Relaxed structures from a DFT study of interstitial Cl in amorphous Ga-Zn oxide (Ga:Zn = 1:2)

They can include metastable forms and reference structures, such as a clean host or a free molecule. Learned potentials proposed many of the starting structures, and made any amorphous part.

A periodic cell (ClGa24O84Zn48, charge -1), relaxed in r2SCAN:
157
Lattice="12.448 0 0 0 12.448 0 0 0 12.448" pbc="T T T"
O 6.479 0.058 0.049
Zn 6.061 10.56 0.048
Zn 8.87 2.726 0.052
Zn 12.34 10.51 0.11
Ga 11.684 4.347 0.194
O 11.316 12.133 0.242
Ga 8.341 12.281 0.193
Zn 6.478 4.399 0.297
Ga 8.996 5.825 0.307
O 10.817 5.955 0.326
Zn 9.348 9.015 0.307
Zn 4.76 7.271 0.52
O 0.976 4.65 0.708
Zn 11.989 7.427 0.74
O 2.988 12.393 0.658
O 2.949 7.659 0.839
Ga 2.367 1.65 0.851
O 10.66 2.977 0.862
O 7.104 2.682 0.974
Zn 11.91 1.435 1.071
O 3.988 2.562 1.065
Zn 5.568 1.356 1.227
O 5.718 9.053 1.169
O 6.093 6.059 1.281
Zn 7.172 7.735 1.466
Zn 2.215 10.76 1.474
O 8.958 12.091 1.869
O 8.697 5.22 2.054
O 8.759 8.547 2.095
O 0.35 10.712 2.133
Zn 10.835 11.556 2.215
O 1.219 2.083 2.254
O 0.328 7.882 2.427
Ga 1.182 3.999 2.502
Zn 10.122 4.076 2.744
Zn 2.432 7.296 2.708
Ga 4.934 9.557 2.816
O 3.49 10.652 2.847
Zn 7.398 2.475 2.918
O 6.333 0.823 3.004
O 11.443 0.857 2.998
Zn 4.181 3.305 3.011
O 2.803 4.724 3.015
O 11.962 4.674 2.958
Zn 6.967 5.357 2.968
Zn 7.601 11.782 3.176
O 4.289 7.871 3.343
Ga 12.418 9.45 3.429
O 6.396 10.368 3.549
O 9.145 2.636 3.593
O 6.041 3.763 3.643
O 10.66 10.137 3.631
Zn 12.026 6.433 3.694
Ga 9.363 8.636 3.767
Ga 0.531 1.344 4.037
Zn 3.273 12.162 4.019
O 3.82 1.779 4.24
Ga 10.109 1.275 4.263
O 7.001 6.721 4.345
O 1.476 6.761 4.471
O 10.649 7.535 4.454
O 1.158 3.015 4.636
O 1.448 12.343 4.615
Zn 5.526 0.891 4.777
Ga 5.267 7.247 4.795
O 9.029 12.309 4.8
Zn 2.611 5.25 4.874
O 8.459 9.315 5.211
O 0.64 9.445 5.166
Cl 10.365 4.74 5.413
Zn 6.579 10.084 5.421
Zn 9.923 10.694 5.435
O 11.43 1.552 5.531
O 4.455 5.774 5.498
O 4.573 11.748 5.484
Zn 6.349 3.521 5.559
Zn 2.809 2.511 5.784
Zn 12.161 3.463 5.785
Zn 7.915 6.109 5.903
O 5.375 8.67 5.912
Ga 1.076 7.806 5.969
O 6.778 1.575 6.092
Zn 0.933 11.229 6.102
Zn 10.619 7.767 6.414
Zn 8.212 0.392 6.519
O 2.472 4.391 6.646
O 7.654 4.388 6.623
O 12.244 6.953 6.944
O 4.942 3.357 6.997
Zn 3.902 9.241 6.957
O 7.388 11.044 7.012
Ga 3.636 12.188 6.986
Ga 4.202 4.991 7.148
O 8.859 7.221 7.138
O 2.496 7.885 7.123
O 10.329 9.729 7.077
O 2.615 1.23 7.205
Zn 9.2 3.511 7.32
O 2.515 10.71 7.253
Zn 8.36 9.144 7.371
O 12.024 11.982 7.371
O 12.359 2.995 7.622
Ga 11.514 1.334 7.662
O 9.523 1.508 7.695
Zn 5.932 1.989 7.867
O 4.991 0.252 8.218
Zn 1.507 3.905 8.238
Ga 11.267 10.627 8.383
Ga 6.122 11.233 8.364
O 10.107 4.717 8.476
Zn 11.78 5.801 8.545
O 5.025 9.811 8.462
O 4.092 6.076 8.601
Ga 9.146 6.261 8.748
Ga 2.471 7.003 8.721
Zn 2.945 1.214 9.135
Zn 1.84 10.325 9.141
O 1.225 5.72 9.189
O 7.892 9.045 9.324
O 0.042 9.669 9.327
Zn 8.662 1.128 9.425
O 7.484 5.967 9.416
O 7.061 2.276 9.462
O 10.594 7.13 9.467
O 11.723 1.324 9.645
O 10.051 11.321 9.639
O 2.121 2.856 9.748
O 7.263 11.957 9.678
O 2.291 11.996 9.926
Zn 7.272 4.156 10.015
O 2.689 8.409 9.978
Zn 4.61 9.073 10.15
Ga 8.445 10.556 10.118
Zn 4.693 5.788 10.428
Zn 11.697 8.264 10.433
Ga 0.482 2.425 10.483
Zn 7.232 7.556 10.486
Zn 6.102 0.932 10.664
Zn 10.905 0.171 10.91
O 4.216 1.301 10.861
O 12.287 4.157 10.867
O 5.58 4.175 11.045
O 5.344 7.527 11.06
Ga 1.337 5.327 11.234
O 4.647 10.67 11.246
Zn 3.854 3.237 11.343
O 3.112 5.065 11.347
O 9.063 1.042 11.412
Ga 3.408 12.006 11.35
O 0.69 7.124 11.539
O 8.383 4.433 11.706
Ga 2.107 8.309 11.798
O 8.24 10.49 11.968
O 0.917 1.726 12.129
O 1.708 10.049 12.14
O 8.261 7.429 12.173
O 11.169 8.989 12.219

A periodic cell (ClGa24O84Zn48, charge -1), relaxed in HSE06:
157
Lattice="12.448 0 0 0 12.448 0 0 0 12.448" pbc="T T T"
O 6.477 0.058 0.043
Zn 6.056 10.558 0.039
Zn 8.874 2.73 0.055
Zn 12.339 10.497 0.124
Ga 11.689 4.351 0.205
O 11.326 12.129 0.244
Ga 8.332 12.277 0.188
Zn 6.49 4.407 0.301
Ga 9 5.824 0.315
O 10.816 5.95 0.343
Zn 9.34 9.008 0.295
Zn 4.77 7.283 0.517
O 2.976 12.393 0.642
O 0.98 4.644 0.71
Zn 11.994 7.423 0.739
O 2.954 7.653 0.83
Ga 2.359 1.643 0.854
O 10.665 2.981 0.858
O 7.108 2.684 0.979
Zn 11.909 1.436 1.068
O 3.98 2.55 1.061
Zn 5.58 1.359 1.228
O 5.722 9.06 1.177
O 6.095 6.064 1.288
Zn 7.175 7.74 1.463
Zn 2.217 10.762 1.463
O 8.949 12.079 1.857
O 8.688 5.219 2.054
O 8.769 8.538 2.088
O 0.356 10.707 2.136
Zn 10.832 11.561 2.21
O 1.214 2.075 2.252
O 0.338 7.889 2.428
Ga 1.179 3.987 2.5
Zn 10.119 4.086 2.75
Zn 2.431 7.326 2.705
Ga 4.937 9.566 2.819
O 3.499 10.66 2.831
Zn 7.399 2.482 2.923
O 11.966 4.677 2.947
O 6.334 0.831 3.008
O 11.434 0.854 2.996
Zn 4.18 3.295 3.018
O 2.793 4.695 3.032
Zn 6.955 5.36 2.975
Zn 7.597 11.792 3.173
O 4.284 7.889 3.35
Ga 12.419 9.452 3.428
O 9.15 2.638 3.597
O 10.665 10.136 3.623
O 6.396 10.375 3.551
O 6.042 3.76 3.651
Zn 12.045 6.432 3.696
Ga 9.38 8.638 3.75
Ga 0.516 1.331 4.031
Zn 3.262 12.146 4.03
O 3.814 1.773 4.242
Ga 10.106 1.275 4.259
O 6.979 6.717 4.352
O 10.659 7.541 4.438
O 1.48 6.773 4.477
O 1.138 2.992 4.629
O 1.439 12.345 4.62
Zn 5.515 0.888 4.779
Ga 5.254 7.248 4.796
O 9.028 12.314 4.799
Zn 2.607 5.259 4.877
O 8.475 9.298 5.196
O 0.639 9.45 5.163
Cl 10.4 4.762 5.402
Zn 6.601 10.049 5.413
Zn 9.912 10.689 5.42
O 11.419 1.537 5.526
O 4.437 5.789 5.507
O 4.559 11.752 5.488
Zn 6.36 3.521 5.574
Zn 2.771 2.485 5.768
Zn 12.15 3.433 5.787
Zn 7.919 6.123 5.901
O 5.371 8.667 5.908
Ga 1.079 7.82 5.968
O 6.768 1.568 6.096
Zn 0.939 11.233 6.112
Zn 10.615 7.78 6.394
Zn 8.208 0.394 6.512
O 2.48 4.362 6.636
O 7.701 4.388 6.585
O 12.242 6.982 6.937
O 4.991 3.395 7.033
Zn 3.907 9.236 6.967
O 7.398 11.033 7.006
Ga 3.647 12.183 7
Ga 4.193 4.99 7.145
O 8.865 7.226 7.138
O 2.487 7.893 7.13
O 10.327 9.744 7.073
O 2.639 1.227 7.212
Zn 9.232 3.519 7.305
O 2.519 10.715 7.262
Zn 8.377 9.146 7.39
O 12.027 11.984 7.388
O 12.36 2.971 7.621
Ga 11.508 1.326 7.683
O 9.524 1.506 7.7
Zn 5.928 1.981 7.871
O 5.006 0.237 8.218
Zn 1.501 3.904 8.233
Ga 11.262 10.628 8.383
Ga 6.135 11.223 8.353
O 10.125 4.73 8.462
Zn 11.781 5.838 8.534
O 5.038 9.808 8.461
O 4.073 6.072 8.595
Ga 9.155 6.26 8.739
Ga 2.464 7.004 8.721
Zn 2.916 1.218 9.143
Zn 1.827 10.333 9.143
O 1.22 5.721 9.179
O 7.893 9.052 9.333
O 0.033 9.671 9.323
Zn 8.657 1.14 9.431
O 7.502 5.963 9.409
O 7.06 2.278 9.468
O 10.585 7.141 9.47
O 10.056 11.309 9.647
O 11.713 1.329 9.66
O 2.098 2.855 9.746
O 7.269 11.954 9.666
O 2.291 11.996 9.933
Zn 7.265 4.161 10.028
O 2.688 8.399 9.982
Zn 4.601 9.076 10.147
Ga 8.445 10.562 10.117
Zn 4.678 5.792 10.42
Zn 11.695 8.266 10.437
Ga 0.47 2.432 10.492
Zn 7.235 7.545 10.482
Zn 6.099 0.925 10.653
Zn 10.897 0.165 10.916
O 4.216 1.304 10.854
O 12.285 4.16 10.88
O 5.58 4.193 11.056
O 5.346 7.528 11.054
Ga 1.333 5.321 11.233
O 4.641 10.673 11.244
O 3.101 5.06 11.333
Ga 3.417 12.017 11.343
O 9.06 1.038 11.419
Zn 3.868 3.243 11.364
O 0.694 7.116 11.539
O 8.385 4.436 11.714
Ga 2.107 8.299 11.797
O 8.236 10.491 11.961
O 0.917 1.737 12.132
O 1.7 10.029 12.143
O 8.261 7.418 12.174
O 11.166 8.982 12.226
